Relaxed structures from a DFT study of atomic F adsorbed on Mo(321) precovered with 23.4 B per nm²

They can include metastable forms and reference structures, such as a clean host or a free molecule. Learned potentials proposed many of the starting structures, and made any amorphous part.

A slab (B26FMo66), relaxed in rev-vdW-DF2 with the first 30 atoms held:
93
Lattice="9.9571 0 0 -1.9914 11.1768 0 0 0 25" pbc="T T F"
Mo 0 0 6
Mo 7.966 1.863 6
Mo 5.974 3.726 6
Mo 3.983 5.588 6
Mo 1.991 7.451 6
Mo 0 9.314 6
Mo 2.987 0.532 6.841
Mo 0.996 2.395 6.841
Mo 8.961 4.258 6.841
Mo 6.97 6.121 6.841
Mo 4.978 7.983 6.841
Mo 2.987 9.846 6.841
Mo 5.974 1.065 7.683
Mo 3.983 2.927 7.683
Mo 1.991 4.79 7.683
Mo 0 6.653 7.683
Mo 7.966 8.516 7.683
Mo 5.974 10.379 7.683
Mo 8.961 1.597 8.525
Mo 6.97 3.46 8.525
Mo 4.978 5.322 8.525
Mo 2.987 7.185 8.525
Mo 0.996 9.048 8.525
Mo -0.996 10.911 8.525
Mo 3.983 0.266 9.366
Mo 1.991 2.129 9.366
Mo 0 3.992 9.366
Mo 7.966 5.854 9.366
Mo 5.974 7.717 9.366
Mo 3.983 9.58 9.366
Mo 6.972 0.798 10.228
Mo 5.004 2.634 10.187
Mo 2.967 4.485 10.151
Mo 0.993 6.374 10.191
Mo -0.958 8.241 10.215
Mo 6.976 10.136 10.213
Mo 6.012 5.027 10.997
Mo 3.981 6.924 10.957
Mo -0.002 1.319 11.077
Mo 7.959 3.18 11.106
Mo 2.046 8.794 11.078
Mo 0.038 10.625 11.078
Mo 7.016 7.48 11.827
Mo 2.99 1.81 11.86
Mo 8.96 5.567 11.947
Mo 5.04 9.341 11.927
Mo 3.044 11.156 11.963
Mo 0.969 3.67 12.066
Mo 4.009 4.198 12.588
Mo 2.054 6.017 12.58
Mo 8.011 0.468 12.847
Mo 5.957 2.378 12.816
Mo 0.172 7.866 12.766
Mo 8.088 9.775 12.756
Mo 4.921 6.74 13.31
Mo 0.865 1.166 13.627
Mo 6.69 4.973 13.607
Mo 0.948 10.408 13.612
Mo 8.667 3.032 13.75
Mo 2.964 8.466 13.673
Mo 7.883 7.428 14.297
Mo 3.636 1.869 14.37
B 0.814 3.367 14.434
Mo -0.262 5.368 14.463
Mo 5.78 9.119 14.55
Mo 3.67 11.101 14.574
Mo 2.691 4.49 14.721
B 1.573 6.819 14.741
B 7.332 10.849 14.717
B 7.166 1.573 14.819
B 4.995 3.694 14.845
B -0.47 8.963 14.783
B 8.871 1.255 15.035
B 3.251 6.549 15.042
B 6.748 3.248 15.105
B 1.184 8.565 15.15
B -0.896 10.603 15.125
B 5.587 2.097 15.246
B 0.033 7.379 15.199
B 7.919 9.39 15.223
B 7.756 0.047 15.251
B 4.68 5.578 15.323
B 1.767 2.361 15.369
B 6.076 6.625 15.376
B 7.968 4.288 15.451
B 2.159 0.68 15.559
B 4.528 7.498 15.554
B 3.697 0.024 15.686
B -0.013 2.445 15.721
B 7.602 5.811 15.657
B 3.912 9.094 15.711
B 2.332 9.663 15.721
F -0.25 2.758 17.029

A slab (B26FMo66), relaxed in rev-vdW-DF2 with the first 30 atoms held:
93
Lattice="9.9571 0 0 -1.9914 11.1768 0 0 0 25" pbc="T T F"
Mo 0 0 6
Mo 7.966 1.863 6
Mo 5.974 3.726 6
Mo 3.983 5.588 6
Mo 1.991 7.451 6
Mo 0 9.314 6
Mo 2.987 0.532 6.841
Mo 0.996 2.395 6.841
Mo 8.961 4.258 6.841
Mo 6.97 6.121 6.841
Mo 4.978 7.983 6.841
Mo 2.987 9.846 6.841
Mo 5.974 1.065 7.683
Mo 3.983 2.927 7.683
Mo 1.991 4.79 7.683
Mo 0 6.653 7.683
Mo 7.966 8.516 7.683
Mo 5.974 10.379 7.683
Mo 8.961 1.597 8.525
Mo 6.97 3.46 8.525
Mo 4.978 5.322 8.525
Mo 2.987 7.185 8.525
Mo 0.996 9.048 8.525
Mo -0.996 10.911 8.525
Mo 3.983 0.266 9.366
Mo 1.991 2.129 9.366
Mo 0 3.992 9.366
Mo 7.966 5.854 9.366
Mo 5.974 7.717 9.366
Mo 3.983 9.58 9.366
Mo 2.972 4.491 10.137
Mo 6.975 0.783 10.239
Mo 4.995 2.618 10.178
Mo 0.999 6.385 10.186
Mo -0.981 8.248 10.224
Mo 6.976 10.118 10.229
Mo 5.981 5.054 10.944
Mo 4.001 6.943 10.987
Mo -0.003 1.317 11.089
Mo 7.968 3.168 11.063
Mo 2.033 8.807 11.077
Mo 0.025 10.617 11.089
Mo 3.012 1.796 11.875
Mo -0.981 5.576 11.898
Mo 7.037 7.486 11.911
Mo 1.005 3.653 11.991
Mo 5.047 9.309 11.959
Mo 3.039 11.145 11.977
Mo 2.065 6.053 12.549
Mo 4.006 4.209 12.575
Mo 5.958 2.381 12.786
Mo 0.167 7.881 12.781
Mo 8.06 9.736 12.827
Mo 8.006 0.478 12.86
Mo 6.781 4.914 13.332
Mo 4.894 6.639 13.449
Mo 0.839 1.146 13.616
Mo 0.915 10.431 13.629
Mo 8.69 3.094 13.732
Mo 2.969 8.476 13.708
B 0.959 3.326 14.291
Mo -0.052 5.336 14.305
Mo 3.599 1.962 14.453
Mo 5.65 0.03 14.596
Mo 7.844 7.163 14.553
Mo 5.779 9.157 14.571
B 5.022 3.756 14.748
B 1.56 6.869 14.72
Mo 2.82 4.577 14.764
B -0.534 8.917 14.784
B 7.323 10.881 14.822
B 7.195 1.7 14.853
B 6.773 3.462 15.075
B 3.164 6.653 15.149
B 1.133 8.588 15.095
B 8.887 1.355 15.223
B 5.621 2.228 15.2
B 0.023 7.352 15.212
B 7.872 9.338 15.242
B -0.936 10.577 15.153
B 7.748 0.134 15.26
B 7.894 4.765 15.269
B 2.131 0.664 15.529
B 1.712 2.378 15.529
B 0.075 2.501 15.492
B 5.907 6.768 15.493
B 4.529 5.823 15.642
B 4.403 7.663 15.581
B 2.272 9.724 15.639
B 3.684 0.088 15.659
B 3.886 9.258 15.68
B 7.085 5.804 16.376
F 7.168 5.813 17.703

A slab (B26FMo66), relaxed in rev-vdW-DF2 with the first 30 atoms held:
93
Lattice="9.9571 0 0 -1.9914 11.1768 0 0 0 25" pbc="T T F"
Mo 0 0 6
Mo 7.966 1.863 6
Mo 5.974 3.726 6
Mo 3.983 5.588 6
Mo 1.991 7.451 6
Mo 0 9.314 6
Mo 2.987 0.532 6.841
Mo 0.996 2.395 6.841
Mo 8.961 4.258 6.841
Mo 6.97 6.121 6.841
Mo 4.978 7.983 6.841
Mo 2.987 9.846 6.841
Mo 5.974 1.065 7.683
Mo 3.983 2.927 7.683
Mo 1.991 4.79 7.683
Mo 0 6.653 7.683
Mo 7.966 8.516 7.683
Mo 5.974 10.379 7.683
Mo 8.961 1.597 8.525
Mo 6.97 3.46 8.525
Mo 4.978 5.322 8.525
Mo 2.987 7.185 8.525
Mo 0.996 9.048 8.525
Mo -0.996 10.911 8.525
Mo 3.983 0.266 9.366
Mo 1.991 2.129 9.366
Mo 0 3.992 9.366
Mo 7.966 5.854 9.366
Mo 5.974 7.717 9.366
Mo 3.983 9.58 9.366
Mo 6.965 0.802 10.231
Mo 4.975 2.648 10.232
Mo 2.99 4.479 10.185
Mo 0.985 6.378 10.172
Mo -0.953 8.254 10.215
Mo 6.984 10.133 10.209
Mo 3.983 6.934 10.933
Mo 5.981 5.014 11.023
Mo 0.001 1.317 11.066
Mo 7.93 3.184 11.086
Mo 2.038 8.781 11.075
Mo 0.043 10.632 11.092
Mo 7.07 7.474 11.794
Mo 3.012 1.833 11.903
Mo 0.965 3.673 11.947
Mo 8.958 5.554 11.923
Mo 5.039 9.37 11.915
Mo 3.032 11.143 11.969
Mo 2.046 5.998 12.573
Mo 8.004 0.471 12.815
Mo 5.924 2.376 12.844
Mo 3.96 4.299 12.801
Mo 0.159 7.852 12.775
Mo 8.098 9.784 12.779
Mo 5.048 6.806 13.22
Mo 0.871 1.149 13.606
Mo 8.688 2.979 13.621
Mo 6.729 4.932 13.642
Mo 2.965 8.44 13.648
Mo 0.941 10.414 13.664
B 1.051 3.292 14.185
Mo 7.885 7.411 14.302
Mo 3.545 1.981 14.472
Mo -0.198 5.25 14.508
B 3.265 6.31 14.523
Mo 5.781 9.144 14.522
Mo 3.692 11.082 14.58
B 1.549 6.807 14.667
B 7.178 1.57 14.804
B -0.472 8.935 14.817
B 7.359 10.889 14.76
B 5.072 3.668 14.876
B 6.796 3.205 15.136
B 4.714 5.426 15.061
B 1.187 8.514 15.132
B 8.906 1.335 15.192
B 5.584 2.077 15.246
B 0.02 7.33 15.184
B 7.902 9.375 15.226
B -0.909 10.588 15.174
B 7.79 0.087 15.261
B 6.058 6.555 15.327
Mo 2.461 4.47 15.415
B 4.472 7.394 15.373
B 1.652 2.297 15.535
B 0.023 2.615 15.451
B 8.037 4.211 15.498
B 2.172 0.611 15.559
B 7.642 5.762 15.633
B 3.739 0.05 15.669
B 3.888 8.991 15.658
B 2.324 9.64 15.666
F 2.545 4.697 17.271

A slab (B26FMo66), relaxed in rev-vdW-DF2 with the first 30 atoms held:
93
Lattice="9.9571 0 0 -1.9914 11.1768 0 0 0 25" pbc="T T F"
Mo 0 0 6
Mo 7.966 1.863 6
Mo 5.974 3.726 6
Mo 3.983 5.588 6
Mo 1.991 7.451 6
Mo 0 9.314 6
Mo 2.987 0.532 6.841
Mo 0.996 2.395 6.841
Mo 8.961 4.258 6.841
Mo 6.97 6.121 6.841
Mo 4.978 7.983 6.841
Mo 2.987 9.846 6.841
Mo 5.974 1.065 7.683
Mo 3.983 2.927 7.683
Mo 1.991 4.79 7.683
Mo 0 6.653 7.683
Mo 7.966 8.516 7.683
Mo 5.974 10.379 7.683
Mo 8.961 1.597 8.525
Mo 6.97 3.46 8.525
Mo 4.978 5.322 8.525
Mo 2.987 7.185 8.525
Mo 0.996 9.048 8.525
Mo -0.996 10.911 8.525
Mo 3.983 0.266 9.366
Mo 1.991 2.129 9.366
Mo 0 3.992 9.366
Mo 7.966 5.854 9.366
Mo 5.974 7.717 9.366
Mo 3.983 9.58 9.366
Mo 6.971 0.796 10.233
Mo 5.005 2.629 10.184
Mo 2.973 4.488 10.152
Mo 0.99 6.375 10.195
Mo -0.961 8.238 10.218
Mo 6.979 10.131 10.212
Mo 6.014 5.028 11
Mo 3.979 6.923 10.96
Mo -0.001 1.327 11.065
Mo 7.959 3.185 11.107
Mo 2.038 8.791 11.078
Mo 0.039 10.621 11.072
Mo 7.011 7.483 11.837
Mo 3.004 1.807 11.867
Mo 8.956 5.562 11.949
Mo 5.029 9.335 11.919
Mo 0.973 3.674 12.035
Mo 3.038 11.151 11.959
Mo 4.017 4.195 12.59
Mo 2.042 6.02 12.58
Mo 8.082 9.805 12.738
Mo 8.02 0.449 12.834
Mo 5.963 2.375 12.828
Mo 0.153 7.875 12.781
Mo 4.911 6.707 13.318
Mo 0.876 1.129 13.589
Mo 6.722 4.968 13.606
Mo 0.939 10.396 13.626
Mo 8.675 2.995 13.733
Mo 2.969 8.459 13.671
B 0.868 3.321 14.333
Mo 7.885 7.454 14.302
Mo 3.606 1.895 14.402
Mo -0.245 5.347 14.465
Mo 5.81 9.098 14.503
Mo 3.682 11.105 14.562
Mo 2.725 4.493 14.727
B 7.176 1.567 14.826
B 1.578 6.817 14.753
B -0.498 8.955 14.828
B 7.349 10.809 14.796
B 5.008 3.702 14.868
B 6.759 3.241 15.117
B 3.257 6.557 15.065
B 1.185 8.564 15.145
B -0.917 10.589 15.118
B 8.882 1.264 15.216
B 5.583 2.096 15.233
B 0.032 7.377 15.21
B 7.77 0.033 15.254
B 4.686 5.598 15.368
B 6.092 6.629 15.381
B 2.159 0.653 15.53
B 0.063 2.396 15.515
B 1.713 2.36 15.501
B 7.995 4.271 15.46
B 7.632 5.81 15.631
B 4.547 7.502 15.559
B 3.714 0.03 15.669
B 3.934 9.098 15.687
B 7.933 9.374 15.728
B 2.343 9.665 15.701
F 7.793 9.197 17.073

A slab (B26FMo66), relaxed in rev-vdW-DF2 with the first 30 atoms held:
93
Lattice="9.9571 0 0 -1.9914 11.1768 0 0 0 25" pbc="T T F"
Mo 0 0 6
Mo 7.966 1.863 6
Mo 5.974 3.726 6
Mo 3.983 5.588 6
Mo 1.991 7.451 6
Mo 0 9.314 6
Mo 2.987 0.532 6.841
Mo 0.996 2.395 6.841
Mo 8.961 4.258 6.841
Mo 6.97 6.121 6.841
Mo 4.978 7.983 6.841
Mo 2.987 9.846 6.841
Mo 5.974 1.065 7.683
Mo 3.983 2.927 7.683
Mo 1.991 4.79 7.683
Mo 0 6.653 7.683
Mo 7.966 8.516 7.683
Mo 5.974 10.379 7.683
Mo 8.961 1.597 8.525
Mo 6.97 3.46 8.525
Mo 4.978 5.322 8.525
Mo 2.987 7.185 8.525
Mo 0.996 9.048 8.525
Mo -0.996 10.911 8.525
Mo 3.983 0.266 9.366
Mo 1.991 2.129 9.366
Mo 0 3.992 9.366
Mo 7.966 5.854 9.366
Mo 5.974 7.717 9.366
Mo 3.983 9.58 9.366
Mo 6.971 0.796 10.232
Mo 5.005 2.631 10.186
Mo 2.973 4.49 10.156
Mo 0.994 6.369 10.193
Mo -0.962 8.244 10.222
Mo 6.976 10.128 10.207
Mo 6.01 5.028 10.999
Mo 3.973 6.92 10.965
Mo -0.004 1.324 11.069
Mo 7.957 3.187 11.105
Mo 2.04 8.79 11.077
Mo 0.038 10.63 11.067
Mo 7.005 7.476 11.823
Mo 3.002 1.811 11.867
Mo 8.954 5.558 11.95
Mo 5.042 9.341 11.925
Mo 0.974 3.677 12.036
Mo 3.034 11.151 11.955
Mo 4.01 4.207 12.598
Mo 2.026 6.032 12.6
Mo 0.144 7.887 12.738
Mo 8.003 0.454 12.826
Mo 5.957 2.375 12.824
Mo 8.087 9.801 12.761
Mo 4.93 6.726 13.318
Mo 0.889 1.151 13.583
Mo 6.707 4.953 13.608
Mo 0.944 10.386 13.613
Mo 8.675 2.995 13.736
Mo 2.962 8.443 13.68
B 0.852 3.335 14.34
Mo 7.927 7.409 14.281
Mo 3.611 1.883 14.399
Mo -0.249 5.371 14.45
Mo 5.797 9.109 14.549
Mo 3.675 11.096 14.548
Mo 2.717 4.478 14.731
B 7.171 1.567 14.822
B 1.55 6.8 14.794
B -0.461 8.923 14.804
B 7.344 10.869 14.754
B 5.007 3.694 14.867
B 6.757 3.234 15.124
B 3.256 6.543 15.069
B 1.181 8.532 15.102
B -0.897 10.595 15.119
B 5.581 2.089 15.233
B 7.933 9.375 15.216
B 7.759 0.046 15.258
B 8.869 1.28 15.254
B 4.692 5.579 15.346
B 6.103 6.612 15.37
B 2.162 0.655 15.527
B 0.057 2.406 15.525
B 1.712 2.366 15.492
B 7.997 4.256 15.463
B 7.644 5.792 15.629
B 4.549 7.486 15.56
B 3.71 0.014 15.669
B 0.076 7.35 15.716
B 3.92 9.086 15.695
B 2.335 9.653 15.684
F -0.098 7.24 17.065
